Relaxed structures: R-3m Sb2Te3(0001) on F-43m CdSe(111)A

4 cells of Sb2Te3(0001) on 4 of CdSe(111)A, with [2-1-10] along [10-1]; the film is strained by +0.9% and +0.9% in the plane and −1.1% along its normal. The learned potential PET-MAD placed the film on the substrate, for up to three pairs of terminations. DFT then relaxed up to 6 Å on each side of the interface, with the rest of the substrate held and the rest of the film rigid, and the same atoms of each slab alone.

The interface (28 Cd, 24 Sb, 28 Se and 36 Te atoms), relaxed in r2SCAN+rVV10:
116
Lattice="8.6421 0 0 -4.3211 7.4843 0 0 0 67.2" pbc="T T F"
Cd 6.511 1.247 6.936
Se -2.156 6.238 7.749
Se -0.074 2.449 7.979
Se 4.425 2.437 7.96
Se 2.169 6.333 7.957
Cd 2.185 3.738 8.648
Cd -2.152 3.948 8.944
Cd -4.14 7.378 8.945
Cd -0.165 7.38 8.937
Se 2.161 3.742 11.363
Se -2.161 3.747 11.564
Se -4.319 7.482 11.563
Se -0.003 7.481 11.559
Cd 2.161 1.247 12.379
Cd 6.482 1.247 12.379
Cd 0 4.989 12.379
Cd 4.321 4.989 12.379
Se 2.161 1.247 15.025
Se 6.482 1.247 15.025
Se 0 4.989 15.025
Se 4.321 4.989 15.025
Cd 0 2.495 15.907
Cd 4.321 2.495 15.907
Cd -2.16 6.237 15.907
Cd 2.16 6.237 15.907
Se 0 2.495 18.553
Se 4.321 2.495 18.553
Se -2.16 6.237 18.553
Se 2.16 6.237 18.553
Cd 0 0 19.435
Cd 4.321 0 19.435
Cd -2.16 3.742 19.435
Cd 2.161 3.742 19.435
Se 0 0 22.081
Se 4.321 0 22.081
Se -2.16 3.742 22.081
Se 2.161 3.742 22.081
Cd 2.161 1.247 22.963
Cd 6.482 1.247 22.963
Cd 0 4.989 22.963
Cd 4.321 4.989 22.963
Se 2.167 1.253 25.599
Se 6.492 1.251 25.599
Se 0.004 4.994 25.64
Se 4.327 4.997 25.599
Cd 4.333 2.5 26.448
Cd 0.01 2.475 26.523
Cd -2.173 6.254 26.522
Cd 2.187 6.251 26.52
Se 4.341 2.504 29.121
Se 0.019 2.247 29.171
Se -2.383 6.386 29.169
Se 2.401 6.376 29.166
Cd -1.985 3.849 29.334
Cd 2.025 3.841 29.335
Cd 0.012 7.308 29.334
Te 0.08 0.03 32.403
Te 4.405 0.027 32.503
Te -2.075 3.771 32.505
Te 2.245 3.77 32.502
Sb 2.195 1.261 34.148
Sb 6.592 1.265 34.153
Sb 0.076 5.027 34.177
Sb 4.397 5.072 34.15
Te 0.077 2.524 36.122
Te 4.396 2.527 36.132
Te -2.086 6.269 36.119
Te 2.239 6.269 36.123
Sb 0.071 0.035 38.089
Sb 4.392 0.035 38.089
Sb -2.09 3.777 38.089
Sb 2.231 3.777 38.089
Te 2.232 1.283 39.772
Te 6.553 1.283 39.772
Te 0.071 5.025 39.772
Te 4.392 5.025 39.772
Te 0.071 2.53 42.755
Te 4.392 2.53 42.755
Te -2.09 6.272 42.755
Te 2.231 6.272 42.755
Sb 0.071 0.035 44.438
Sb 4.392 0.035 44.438
Sb -2.09 3.777 44.438
Sb 2.231 3.777 44.438
Te 2.231 1.283 46.394
Te 6.552 1.283 46.394
Te 0.071 5.025 46.394
Te 4.392 5.025 46.394
Sb 0.071 2.53 48.35
Sb 4.392 2.53 48.35
Sb -2.09 6.272 48.35
Sb 2.231 6.272 48.35
Te 0.071 0.035 50.033
Te 4.392 0.035 50.033
Te -2.09 3.777 50.033
Te 2.232 3.777 50.033
Te 2.232 1.283 53.015
Te 6.553 1.283 53.015
Te 0.071 5.025 53.015
Te 4.392 5.025 53.015
Sb 0.071 2.53 54.699
Sb 4.392 2.53 54.699
Sb -2.09 6.272 54.699
Sb 2.231 6.272 54.699
Te 0.07 0.038 56.65
Te 4.391 0.038 56.65
Te -2.091 3.78 56.65
Te 2.231 3.78 56.65
Sb 2.231 1.287 58.608
Sb 6.552 1.287 58.608
Sb 0.07 5.029 58.608
Sb 4.391 5.029 58.608
Te 0.073 2.534 60.282
Te 4.394 2.534 60.282
Te -2.087 6.276 60.282
Te 2.234 6.276 60.282

The strained slab of R-3m Sb2Te3(0001) alone (24 Sb and 36 Te atoms), relaxed in r2SCAN+rVV10:
60
Lattice="8.6421 0 0 -4.3211 7.4843 0 0 0 40.96" pbc="T T F"
Te 0.088 0.032 6.593
Te 4.406 0.03 6.592
Te -2.078 3.775 6.594
Te 2.245 3.776 6.592
Sb 2.246 1.283 8.266
Sb 6.566 1.28 8.266
Sb 0.084 5.025 8.268
Sb 4.403 5.027 8.268
Te 0.083 2.528 10.226
Te 4.404 2.53 10.225
Te -2.078 6.272 10.222
Te 2.243 6.272 10.226
Sb 0.082 0.033 12.175
Sb 4.403 0.033 12.175
Sb -2.079 3.776 12.175
Sb 2.242 3.776 12.175
Te 2.242 1.281 13.858
Te 6.564 1.281 13.858
Te 0.082 5.023 13.858
Te 4.403 5.023 13.858
Te 0.082 2.529 16.84
Te 4.403 2.529 16.84
Te -2.079 6.271 16.84
Te 2.243 6.271 16.84
Sb 0.082 0.034 18.523
Sb 4.403 0.034 18.523
Sb -2.079 3.776 18.523
Sb 2.242 3.776 18.523
Te 2.242 1.281 20.479
Te 6.563 1.281 20.479
Te 0.082 5.023 20.479
Te 4.403 5.023 20.479
Sb 0.082 2.528 22.436
Sb 4.403 2.528 22.436
Sb -2.079 6.27 22.436
Sb 2.242 6.27 22.436
Te 0.082 0.034 24.119
Te 4.403 0.034 24.119
Te -2.079 3.776 24.119
Te 2.243 3.776 24.119
Te 2.242 1.281 27.101
Te 6.564 1.281 27.101
Te 0.082 5.023 27.101
Te 4.403 5.023 27.101
Sb 0.082 2.528 28.784
Sb 4.403 2.528 28.784
Sb -2.079 6.271 28.784
Sb 2.242 6.271 28.784
Te 0.081 0.036 30.735
Te 4.402 0.036 30.735
Te -2.079 3.779 30.735
Te 2.242 3.779 30.735
Sb 2.241 1.286 32.694
Sb 6.563 1.286 32.694
Sb 0.081 5.028 32.694
Sb 4.402 5.028 32.694
Te 0.084 2.532 34.368
Te 4.405 2.532 34.368
Te -2.076 6.274 34.368
Te 2.245 6.274 34.368

The interface (28 Cd, 24 Sb, 28 Se and 36 Te atoms), relaxed in r2SCAN+rVV10:
116
Lattice="8.6421 0 0 -4.3211 7.4843 0 0 0 67.2" pbc="T T F"
Se 4.333 2.441 7.177
Se -2.095 6.274 7.181
Se 2.122 6.269 7.181
Cd 4.337 0.007 8.249
Cd 2.609 3.998 8.275
Cd 6.061 3.998 8.268
Cd 4.332 6.992 8.269
Se 0.007 0.017 10.86
Se 4.327 0.004 10.906
Se -2.147 3.741 10.862
Se 2.156 3.742 10.864
Cd 2.181 1.246 11.753
Cd 6.475 1.244 11.751
Cd 0.003 5.009 11.752
Cd 4.327 4.996 11.767
Se 2.161 1.247 14.402
Se 6.482 1.247 14.402
Se 0 4.989 14.402
Se 4.321 4.989 14.402
Cd 0 2.495 15.284
Cd 4.321 2.495 15.284
Cd -2.16 6.237 15.284
Cd 2.16 6.237 15.284
Se 0 2.495 17.93
Se 4.321 2.495 17.93
Se -2.16 6.237 17.93
Se 2.16 6.237 17.93
Cd 0 0 18.812
Cd 4.321 0 18.812
Cd -2.16 3.742 18.812
Cd 2.161 3.742 18.812
Se 0 0 21.458
Se 4.321 0 21.458
Se -2.16 3.742 21.458
Se 2.161 3.742 21.458
Cd 2.161 1.247 22.34
Cd 6.482 1.247 22.34
Cd 0 4.989 22.34
Cd 4.321 4.989 22.34
Se 2.161 1.247 24.986
Se 6.482 1.247 24.986
Se 0 4.989 24.986
Se 4.321 4.989 24.986
Cd -0.008 2.486 25.843
Cd 4.332 2.493 25.869
Cd -2.16 6.234 25.875
Cd 2.165 6.245 25.864
Se 0.021 2.445 28.475
Se 4.308 2.462 28.507
Se -2.147 6.104 28.53
Se 2.167 6.396 28.502
Cd 2.192 3.873 29.211
Cd -4.216 7.462 29.447
Cd 6.499 3.626 29.455
Cd -0.085 7.452 29.521
Te 2.232 1.476 31.597
Se 1.012 4.009 31.619
Te 6.404 2.879 32.248
Te 4.274 6.412 32.308
Te 0.11 6.71 32.322
Sb 3.979 2.175 33.703
Sb 2.418 4.766 33.739
Sb -1.969 5.331 33.953
Sb -0.024 1.333 34.169
Te 2.212 0.39 35.866
Te 6.577 0.359 35.929
Te 0.054 4.057 35.897
Te 4.527 4.161 36.124
Sb 2.282 2.863 37.917
Sb 6.603 2.863 37.917
Sb 0.121 6.606 37.917
Sb 4.442 6.606 37.917
Te 0.121 1.616 39.599
Te 4.442 1.616 39.599
Te -2.039 5.358 39.599
Te 2.282 5.358 39.599
Te 2.282 0.369 42.582
Te 6.603 0.369 42.582
Te 0.122 4.111 42.582
Te 4.443 4.111 42.582
Sb 2.282 2.864 44.265
Sb 6.603 2.864 44.265
Sb 0.121 6.606 44.265
Sb 4.442 6.606 44.265
Te 0.121 1.616 46.221
Te 4.442 1.616 46.221
Te -2.039 5.358 46.221
Te 2.282 5.358 46.221
Sb 2.282 0.369 48.178
Sb 6.603 0.369 48.178
Sb 0.121 4.111 48.178
Sb 4.442 4.111 48.178
Te 2.282 2.863 49.86
Te 6.603 2.863 49.86
Te 0.121 6.606 49.86
Te 4.442 6.606 49.86
Te 0.122 1.616 52.843
Te 4.443 1.616 52.843
Te -2.039 5.358 52.843
Te 2.282 5.358 52.843
Sb 2.282 0.369 54.526
Sb 6.603 0.369 54.526
Sb 0.121 4.111 54.526
Sb 4.442 4.111 54.526
Te 2.284 2.866 56.477
Te 6.605 2.866 56.477
Te 0.123 6.608 56.477
Te 4.444 6.608 56.477
Sb 0.125 1.619 58.435
Sb 4.446 1.619 58.435
Sb -2.036 5.361 58.435
Sb 2.285 5.361 58.435
Te 2.286 0.369 60.11
Te 6.607 0.369 60.11
Te 0.126 4.111 60.11
Te 4.447 4.111 60.11
